Relaxed structures from a DFT study of these cases:
- Ti on Si's site in Ni2Si (Pnma)
- Ti on Ni's site in Ni2Si (Pnma)

They can include metastable forms and reference structures, such as a clean host or a free molecule. Learned potentials proposed many of the starting structures, and made any amorphous part.

A periodic cell (Ni128Si63Ti), relaxed in r2SCAN:
192
Lattice="0 0 -14.0234 -9.8574 -7.398 -7.0117 -9.8574 7.398 7.0117" pbc="T T T"
Ni -10.693 -6.466 -17.957
Ni -9.014 -4.615 -17.113
Si -11.285 -4.618 -16.733
Si -6.334 -4.615 -16.732
Ni -12.533 -2.774 -16.083
Ni -7.59 -2.774 -16.098
Ni -10.061 -6.443 -15.483
Ni -15.004 -2.774 -15.469
Ni -10.064 -2.774 -15.472
Ni -5.135 -2.774 -15.469
Si -8.81 -4.614 -14.831
Si -13.759 -0.93 -14.831
Si -8.81 -0.935 -14.831
Si -3.902 -0.921 -14.818
Ni -11.487 -4.614 -14.448
Ni -6.539 -4.621 -14.445
Ni -16.408 -0.926 -14.443
Ni -11.487 -0.935 -14.448
Ni -6.539 -0.928 -14.445
Ni -1.628 -0.916 -14.439
Ni -13.165 -2.774 -13.604
Ni -8.221 -2.774 -13.608
Si -10.9 -6.445 -13.219
Si -15.823 -2.774 -13.219
Si -10.89 -2.774 -13.22
Si -5.948 -2.774 -13.217
Ni -9.639 -4.617 -12.582
Ni -14.578 -0.929 -12.576
Ni -9.639 -0.932 -12.582
Ni -4.723 -0.914 -12.57
Ni -12.11 -4.618 -11.958
Ni -7.175 -4.609 -11.962
Ni -17.044 -0.927 -11.966
Ni -12.11 -0.93 -11.958
Ni -7.175 -0.939 -11.962
Ni -2.265 -0.908 -11.973
Si -13.363 -2.774 -11.32
Si -8.426 -2.774 -11.322
Si -18.275 0.934 -11.318
Si -13.367 0.908 -11.317
Si -8.39 0.914 -11.302
Si -3.512 0.93 -11.325
Ni -10.685 -6.453 -10.928
Ni -15.635 -2.774 -10.935
Ni -10.695 -2.774 -10.937
Ni -5.75 -2.774 -10.934
Ni -15.633 0.925 -10.936
Ni -10.685 0.905 -10.928
Ni -5.786 0.929 -10.937
Ni -9.006 -4.618 -10.094
Ni -13.961 -0.934 -10.094
Ni -9.006 -0.931 -10.094
Ni -4.078 -0.922 -10.096
Ni -13.914 2.775 -10.098
Ni -9.031 2.774 -10.078
Ni -4.096 2.78 -10.102
Si -11.279 -4.615 -9.709
Si -6.354 -4.624 -9.714
Si -16.234 -0.922 -9.715
Si -11.279 -0.933 -9.709
Si -6.354 -0.925 -9.714
Si -1.436 -0.92 -9.744
Si -11.311 2.754 -9.706
Si -6.367 2.779 -9.715
Ni -12.535 -2.774 -9.073
Ni -7.596 -2.774 -9.073
Ni -17.455 0.944 -9.069
Ni -12.534 0.906 -9.073
Ni -7.602 0.923 -9.062
Ni -2.68 0.946 -9.092
Ni -7.613 4.624 -9.088
Ni -12.534 4.624 -9.023
Ni -15.009 -2.774 -8.453
Ni -10.063 -2.774 -8.452
Ni -5.137 -2.774 -8.465
Ni -14.998 0.918 -8.457
Ni -5.139 0.928 -8.462
Ni -10.064 -6.469 -8.449
Ni -10.064 0.92 -8.449
Ni -10.065 4.624 -8.432
Si -8.813 -4.622 -7.812
Si -13.755 -0.928 -7.815
Si -8.813 -0.927 -7.812
Si -3.91 -0.923 -7.81
Si -13.76 2.77 -7.807
Si -8.823 2.774 -7.803
Si -3.902 2.78 -7.819
Si -8.823 6.473 -7.803
Ni -1.643 -0.846 -7.471
Ni -11.483 -4.62 -7.432
Ni -6.538 -4.623 -7.426
Ni -16.442 -0.923 -7.435
Ni -11.483 -0.929 -7.432
Ni -6.538 -0.926 -7.426
Ni -11.486 2.766 -7.428
Ni -6.55 2.776 -7.431
Ni -13.173 -2.774 -6.592
Ni -8.218 -2.774 -6.592
Ni -18.086 0.939 -6.6
Ni -13.166 0.919 -6.594
Ni -8.23 0.923 -6.586
Ni -3.317 0.938 -6.596
Ni -13.183 4.624 -6.574
Ni -8.235 4.624 -6.58
Si -10.891 -6.468 -6.211
Si -15.805 -2.774 -6.213
Si -10.896 -2.774 -6.211
Si -5.945 -2.774 -6.205
Si -15.825 0.921 -6.213
Si -10.891 0.92 -6.211
Si -5.957 0.926 -6.21
Si -10.902 4.624 -6.228
Ni -9.644 -4.619 -5.571
Ni -14.582 -0.92 -5.57
Ni -9.644 -0.93 -5.571
Ni -4.71 -0.91 -5.552
Ni -14.58 2.764 -5.558
Ni -9.652 2.773 -5.564
Ni -4.72 2.779 -5.565
Ni -9.652 6.474 -5.564
Ni -12.114 -4.625 -4.955
Ni -12.114 -0.923 -4.955
Ni -2.231 -0.881 -4.965
Ni -12.122 2.758 -4.961
Ni -7.186 2.777 -4.954
Ni -7.174 -4.611 -4.942
Ni -17.043 -0.954 -4.945
Ni -7.174 -0.938 -4.942
Si -13.348 -2.774 -4.309
Si -8.433 -2.774 -4.316
Si -18.247 0.936 -4.291
Si -13.37 0.919 -4.313
Si -8.418 0.916 -4.306
Si -3.51 0.942 -4.305
Si -13.331 4.624 -4.288
Si -8.441 4.624 -4.29
Ni -10.727 4.624 -3.969
Ni -15.612 -2.774 -3.928
Ni -10.704 -2.774 -3.93
Ni -5.697 -2.774 -3.935
Ni -15.644 0.921 -3.925
Ni -10.693 0.917 -3.934
Ni -5.775 0.925 -3.925
Ni -13.953 -0.931 -3.091
Ni -9.014 -0.934 -3.089
Ni -4.057 -0.926 -3.086
Ni -13.936 2.772 -3.085
Ni -9.001 2.754 -3.082
Ni -4.103 2.783 -3.082
Ni -9.001 6.493 -3.082
Si -16.225 -0.929 -2.704
Si -11.285 -0.93 -2.71
Si -6.334 -0.933 -2.708
Si -1.454 -0.904 -2.694
Si -11.293 2.77 -2.733
Si -6.376 2.771 -2.703
Ni -17.459 0.926 -2.05
Ni -12.538 0.903 -2.08
Ni -7.598 0.906 -2.058
Ni -2.676 0.944 -2.062
Ni -7.602 4.624 -2.06
Ni -12.517 4.624 -2.019
Ni -10.047 4.624 -1.6
Ni -14.997 0.921 -1.45
Ni -10.061 0.894 -1.46
Ni -5.141 0.932 -1.445
Si -13.767 2.772 -0.798
Si -8.905 2.785 -0.765
Si -3.897 2.777 -0.803
Si -8.905 6.463 -0.765
Ni -11.501 2.696 -0.459
Ni -6.584 2.773 -0.423
Ni -18.088 0.927 0.425
Ni -13.174 0.912 0.415
Ni -8.228 0.911 0.411
Ni -3.309 0.93 0.417
Ni -13.204 4.624 0.428
Ni -8.225 4.624 0.405
Ti -10.751 4.624 0.723
Si -15.814 0.923 0.802
Si -10.9 0.897 0.804
Si -5.968 0.929 0.799
Ni -4.725 2.769 1.442
Ni -9.623 2.671 1.515
Ni -14.567 2.76 1.46
Ni -9.623 6.576 1.515
Ni -12.089 2.73 2.046
Ni -7.185 2.803 2.067
Si -13.242 4.624 2.708
Si -8.516 4.624 2.673
Ni -10.754 4.624 3.155
Ni -9.031 6.473 3.945

A periodic cell (Ni127Si64Ti), relaxed in r2SCAN:
192
Lattice="0 0 -14.0234 -9.8574 -7.398 -7.0117 -9.8574 7.398 7.0117" pbc="T T T"
Ni -10.684 -6.476 -17.957
Ni -9.013 -4.626 -17.119
Si -11.281 -4.626 -16.732
Si -6.374 -4.626 -16.729
Ni -12.508 -2.774 -16.084
Ni -7.619 -2.774 -16.094
Ni -10.066 -6.472 -15.477
Ni -14.944 -2.774 -15.513
Ni -10.063 -2.774 -15.472
Ni -5.187 -2.774 -15.494
Si -8.826 -4.623 -14.83
Si -18.456 -0.867 -14.816
Si -13.738 -0.916 -14.829
Si -8.826 -0.925 -14.83
Si -3.98 -0.907 -14.83
Ni -11.47 -4.624 -14.441
Ni -6.552 -4.632 -14.439
Ni -16.247 -0.912 -14.435
Ni -11.47 -0.924 -14.441
Ni -6.552 -0.917 -14.439
Ni -1.742 -0.944 -14.438
Ni -13.161 -2.774 -13.608
Ni -8.222 -2.774 -13.608
Si -10.879 -6.466 -13.214
Si -15.692 -2.774 -13.223
Si -10.887 -2.774 -13.219
Si -5.952 -2.774 -13.223
Ni -9.64 -4.616 -12.58
Ni -14.54 -0.901 -12.552
Ni -9.64 -0.932 -12.58
Ni -4.733 -0.91 -12.552
Ni -12.1 -4.61 -11.954
Ni -7.187 -4.628 -11.964
Ni -17.029 -0.918 -11.992
Ni -12.1 -0.939 -11.954
Ni -7.187 -0.921 -11.964
Ni -2.257 -0.907 -11.933
Si -13.362 -2.774 -11.317
Si -8.419 -2.774 -11.321
Si -18.279 0.918 -11.329
Si -13.352 0.909 -11.316
Si -8.434 0.927 -11.325
Si -3.51 0.931 -11.313
Ni -10.702 -6.453 -10.925
Ni -15.645 -2.774 -10.938
Ni -10.687 -2.774 -10.932
Ni -5.767 -2.774 -10.94
Ni -15.636 0.923 -10.937
Ni -10.702 0.904 -10.925
Ni -5.777 0.925 -10.938
Ni -9.011 -4.626 -10.098
Ni -13.965 -0.94 -10.089
Ni -9.011 -0.922 -10.098
Ni -4.076 -0.929 -10.087
Ni -13.954 2.755 -10.112
Ni -9.034 2.774 -10.066
Ni -4.072 2.774 -10.1
Si -11.276 -4.618 -9.7
Si -6.348 -4.613 -9.722
Si -16.242 -0.928 -9.722
Si -11.276 -0.93 -9.7
Si -6.348 -0.936 -9.722
Si -1.423 -0.916 -9.699
Si -11.371 2.728 -9.746
Si -6.348 2.772 -9.726
Ni -12.532 -2.774 -9.068
Ni -7.604 -2.774 -9.074
Ni -17.474 0.921 -9.076
Ni -12.554 0.887 -9.06
Ni -7.588 0.909 -9.081
Ni -2.662 0.928 -9.074
Ni -12.599 4.624 -9.062
Ni -7.556 4.624 -9.072
Ni -10.068 -2.774 -8.459
Ni -5.133 -2.774 -8.451
Ni -15.021 0.896 -8.463
Ni -5.114 0.894 -8.478
Ni -10.066 -6.546 -8.415
Ni -15.01 -2.774 -8.446
Ni -10.066 0.997 -8.415
Ti -10.117 4.624 -8.439
Si -8.843 -4.639 -7.819
Si -13.753 -0.937 -7.808
Si -8.843 -0.91 -7.819
Si -3.877 -0.935 -7.807
Si -8.598 2.717 -7.804
Si -13.837 2.757 -7.819
Si -3.88 2.765 -7.817
Ni -11.471 -4.638 -7.426
Ni -6.554 -4.61 -7.441
Ni -16.43 -0.931 -7.429
Ni -11.471 -0.91 -7.426
Ni -6.554 -0.939 -7.441
Ni -1.605 -0.919 -7.424
Ni -11.599 2.793 -7.426
Ni -6.389 2.761 -7.423
Ni -13.151 -2.774 -6.585
Ni -8.26 -2.774 -6.603
Ni -18.102 0.922 -6.597
Ni -13.202 0.913 -6.584
Ni -8.182 0.891 -6.575
Ni -3.296 0.918 -6.594
Ni -13.282 4.624 -6.608
Ni -8.075 4.624 -6.6
Si -10.922 -6.499 -6.206
Si -15.849 -2.774 -6.205
Si -10.88 -2.774 -6.216
Si -5.988 -2.774 -6.209
Si -15.829 0.914 -6.207
Si -5.917 0.896 -6.209
Si -10.922 0.95 -6.206
Si -11.085 4.624 -6.048
Ni -9.652 2.835 -5.69
Ni -9.652 6.412 -5.69
Ni -9.651 -4.637 -5.568
Ni -14.588 -0.937 -5.563
Ni -9.651 -0.912 -5.568
Ni -4.716 -0.948 -5.574
Ni -14.59 2.76 -5.54
Ni -4.683 2.751 -5.541
Ni -12.113 -4.628 -4.953
Ni -7.181 -4.616 -4.956
Ni -12.113 -0.92 -4.953
Ni -7.181 -0.932 -4.956
Ni -2.269 -0.906 -4.971
Ni -7.171 2.768 -4.98
Ni -17.058 -0.934 -4.939
Ni -12.115 2.756 -4.922
Si -8.434 4.624 -4.352
Si -13.344 -2.774 -4.302
Si -8.435 -2.774 -4.319
Si -18.291 0.923 -4.313
Si -13.367 0.918 -4.301
Si -8.422 0.932 -4.318
Si -3.495 0.94 -4.304
Si -13.344 4.624 -4.301
Ni -15.617 -2.774 -3.936
Ni -10.703 -2.774 -3.931
Ni -5.77 -2.774 -3.931
Ni -15.634 0.925 -3.927
Ni -10.684 0.927 -3.934
Ni -5.779 0.926 -3.926
Ni -10.694 4.624 -3.863
Ni -13.93 -0.924 -3.088
Ni -9.013 -0.922 -3.096
Ni -4.096 -0.906 -3.1
Ni -13.934 2.778 -3.075
Ni -9.012 2.779 -3.123
Ni -4.108 2.79 -3.077
Ni -9.012 6.469 -3.123
Si -16.206 -0.922 -2.714
Si -11.281 -0.922 -2.708
Si -6.374 -0.922 -2.705
Si -1.514 -0.879 -2.734
Si -11.28 2.765 -2.687
Si -6.384 2.777 -2.711
Ni -17.445 0.94 -2.069
Ni -12.519 0.921 -2.063
Ni -7.616 0.928 -2.065
Ni -7.62 4.624 -2.064
Ni -2.696 0.963 -2.048
Ni -12.528 4.624 -2.04
Ni -10.066 0.923 -1.454
Ni -14.971 0.956 -1.467
Ni -5.164 0.953 -1.452
Ni -10.065 4.624 -1.44
Si -13.734 2.784 -0.796
Si -8.838 2.775 -0.811
Si -3.896 2.787 -0.797
Si -8.838 6.473 -0.811
Ni -11.462 2.768 -0.412
Ni -6.573 2.781 -0.417
Ni -13.154 0.932 0.418
Ni -8.245 0.928 0.414
Ni -3.345 0.937 0.427
Ni -18.04 0.958 0.437
Ni -13.136 4.624 0.43
Ni -8.266 4.624 0.434
Si -10.879 0.917 0.809
Si -5.972 0.936 0.805
Si -15.775 0.953 0.802
Si -10.864 4.624 0.792
Ni -14.573 2.798 1.438
Ni -4.731 2.787 1.449
Ni -9.657 2.769 1.468
Ni -9.657 6.479 1.468
Ni -12.126 2.755 2.041
Ni -7.2 2.783 2.073
Si -13.348 4.624 2.708
Si -8.471 4.624 2.739
Ni -10.764 4.624 3.103
Ni -9.034 6.474 3.958

A periodic cell (Ni127Si64Ti), relaxed in r2SCAN:
192
Lattice="0 0 -14.0234 -9.8574 -7.398 -7.0117 -9.8574 7.398 7.0117" pbc="T T T"
Ni -10.691 -6.462 -17.953
Ni -9.011 -4.62 -17.11
Si -11.284 -4.619 -16.727
Si -6.344 -4.623 -16.723
Ni -12.534 -2.774 -16.093
Ni -7.597 -2.774 -16.084
Ni -10.056 -6.452 -15.476
Ni -15 -2.774 -15.459
Ni -10.064 -2.774 -15.47
Ni -5.131 -2.774 -15.465
Si -8.813 -4.613 -14.83
Si -13.755 -0.93 -14.834
Si -8.813 -0.935 -14.83
Si -3.887 -0.924 -14.823
Ni -11.482 -4.614 -14.446
Ni -6.543 -4.618 -14.438
Ni -16.425 -0.921 -14.446
Ni -11.482 -0.934 -14.446
Ni -6.543 -0.931 -14.438
Ni -1.614 -0.918 -14.4
Ni -13.157 -2.774 -13.607
Ni -8.229 -2.774 -13.598
Si -10.902 -6.455 -13.222
Si -15.85 -2.774 -13.227
Si -10.887 -2.774 -13.22
Si -5.953 -2.774 -13.213
Ni -9.645 -4.623 -12.58
Ni -14.583 -0.939 -12.586
Ni -9.645 -0.925 -12.58
Ni -4.72 -0.927 -12.563
Ni -12.112 -4.617 -11.962
Ni -7.18 -4.62 -11.957
Ni -17.041 -0.923 -11.968
Ni -12.112 -0.931 -11.962
Ni -7.18 -0.929 -11.957
Ni -2.266 -0.912 -11.96
Si -13.364 -2.774 -11.328
Si -8.421 -2.774 -11.316
Si -18.276 0.935 -11.328
Si -13.348 0.914 -11.316
Si -8.448 0.913 -11.328
Si -3.503 0.93 -11.311
Ni -10.711 -6.469 -10.928
Ni -15.636 -2.774 -10.942
Ni -10.693 -2.774 -10.937
Ni -5.763 -2.774 -10.923
Ni -15.621 0.926 -10.939
Ni -10.711 0.92 -10.928
Ni -5.767 0.918 -10.933
Ni -9.013 -4.621 -10.096
Ni -13.959 -0.936 -10.105
Ni -9.013 -0.927 -10.096
Ni -4.08 -0.926 -10.082
Ni -13.926 2.766 -10.103
Ni -9.027 2.793 -10.121
Ni -4.101 2.779 -10.1
Si -1.428 -0.915 -9.75
Si -11.28 -4.614 -9.709
Si -6.356 -4.624 -9.71
Si -16.223 -0.922 -9.719
Si -11.28 -0.935 -9.709
Si -6.356 -0.925 -9.71
Si -6.372 2.771 -9.715
Si -11.342 2.689 -9.635
Ni -12.539 -2.774 -9.08
Ni -7.597 -2.774 -9.067
Ni -17.453 0.936 -9.078
Ni -7.613 0.93 -9.078
Ni -2.672 0.937 -9.079
Ni -12.526 4.624 -9.067
Ni -12.554 0.873 -9.048
Ni -7.605 4.624 -9.016
Ni -15.004 -2.774 -8.452
Ni -10.067 -2.774 -8.455
Ni -15.003 0.928 -8.453
Ni -5.139 0.922 -8.456
Ni -10.083 4.624 -8.523
Ni -10.078 -6.451 -8.433
Ni -5.117 -2.774 -8.434
Ni -10.078 0.903 -8.433
Si -8.815 -4.619 -7.813
Si -13.769 -0.93 -7.813
Si -8.815 -0.929 -7.813
Si -3.884 -0.927 -7.794
Si -13.745 2.773 -7.811
Si -8.847 2.77 -7.82
Si -3.897 2.779 -7.822
Si -8.847 6.477 -7.82
Ni -1.612 -0.877 -7.478
Ni -11.497 -4.605 -7.425
Ni -6.546 -4.624 -7.431
Ni -16.421 -0.929 -7.434
Ni -11.497 -0.944 -7.425
Ni -6.546 -0.925 -7.431
Ni -11.472 2.768 -7.388
Ni -6.568 2.77 -7.434
Ni -13.164 -2.774 -6.593
Ni -8.236 -2.774 -6.591
Ni -18.079 0.939 -6.605
Ni -13.186 0.918 -6.579
Ni -8.233 0.923 -6.596
Ni -3.32 0.94 -6.593
Ni -13.167 4.624 -6.58
Ni -8.271 4.624 -6.582
Si -10.908 -6.455 -6.202
Si -15.851 -2.774 -6.207
Si -10.893 -2.774 -6.203
Si -5.971 -2.774 -6.201
Si -15.804 0.926 -6.214
Si -10.908 0.907 -6.202
Si -5.959 0.926 -6.21
Si -10.879 4.624 -6.222
Ni -9.646 -4.622 -5.568
Ni -14.577 -0.946 -5.568
Ni -9.646 -0.927 -5.568
Ni -4.716 -0.932 -5.571
Ni -14.578 2.777 -5.551
Ni -9.653 2.76 -5.564
Ni -4.726 2.789 -5.574
Ni -9.653 6.488 -5.564
Ni -17.03 -0.858 -4.974
Ni -2.246 -0.893 -4.998
Ni -7.184 2.772 -4.956
Ni -12.114 -4.621 -4.945
Ni -7.18 -4.621 -4.949
Ni -12.114 -0.928 -4.945
Ni -7.18 -0.927 -4.949
Ni -12.123 2.762 -4.948
Si -13.361 -2.774 -4.312
Si -8.422 -2.774 -4.307
Si -18.305 0.937 -4.317
Si -13.361 0.92 -4.299
Si -8.419 0.914 -4.316
Si -3.49 0.935 -4.304
Si -13.346 4.624 -4.294
Si -8.426 4.624 -4.298
Ni -10.713 4.624 -3.967
Ni -15.648 -2.774 -3.916
Ni -10.695 -2.774 -3.926
Ni -5.772 -2.774 -3.919
Ni -15.624 0.932 -3.921
Ni -10.691 0.913 -3.93
Ni -5.763 0.923 -3.928
Ni -13.958 -0.93 -3.088
Ni -9.011 -0.929 -3.087
Ni -4.069 -0.917 -3.091
Ni -13.937 2.775 -3.07
Ni -9 2.758 -3.103
Ni -4.101 2.785 -3.093
Ni -9 6.49 -3.103
Si -16.229 -0.922 -2.703
Si -11.284 -0.93 -2.704
Si -6.344 -0.925 -2.699
Si -11.285 2.764 -2.739
Si -6.366 2.771 -2.708
Si -1.484 -0.84 -2.624
Ni -17.47 0.92 -2.066
Ni -12.529 0.912 -2.068
Ni -7.595 0.914 -2.066
Ni -7.593 4.624 -2.061
Ni -2.697 0.976 -2.037
Ni -12.511 4.624 -2.046
Ni -10.024 4.624 -1.605
Ni -10.056 0.904 -1.453
Ni -14.996 0.928 -1.444
Ni -5.146 0.921 -1.441
Si -13.742 2.776 -0.782
Si -8.833 2.769 -0.819
Si -3.911 2.779 -0.802
Si -8.833 6.479 -0.819
Ni -11.469 2.727 -0.466
Ni -6.563 2.778 -0.423
Ni -18.09 0.926 0.416
Ni -13.178 0.91 0.418
Ni -8.222 0.91 0.406
Ni -3.329 0.932 0.432
Ni -13.079 4.624 0.449
Ni -8.285 4.624 0.425
Si -10.757 4.624 0.491
Si -15.816 0.923 0.801
Si -10.902 0.907 0.801
Si -5.947 0.924 0.798
Ni -9.649 2.742 1.435
Ni -14.574 2.781 1.44
Ni -4.72 2.796 1.444
Ni -9.649 6.505 1.435
Ni -12.103 2.743 2.014
Ni -7.173 2.708 2.038
Si -13.385 4.624 2.701
Si -8.157 4.624 2.746
Ti -10.682 4.624 2.945
Ni -9.027 6.454 3.902
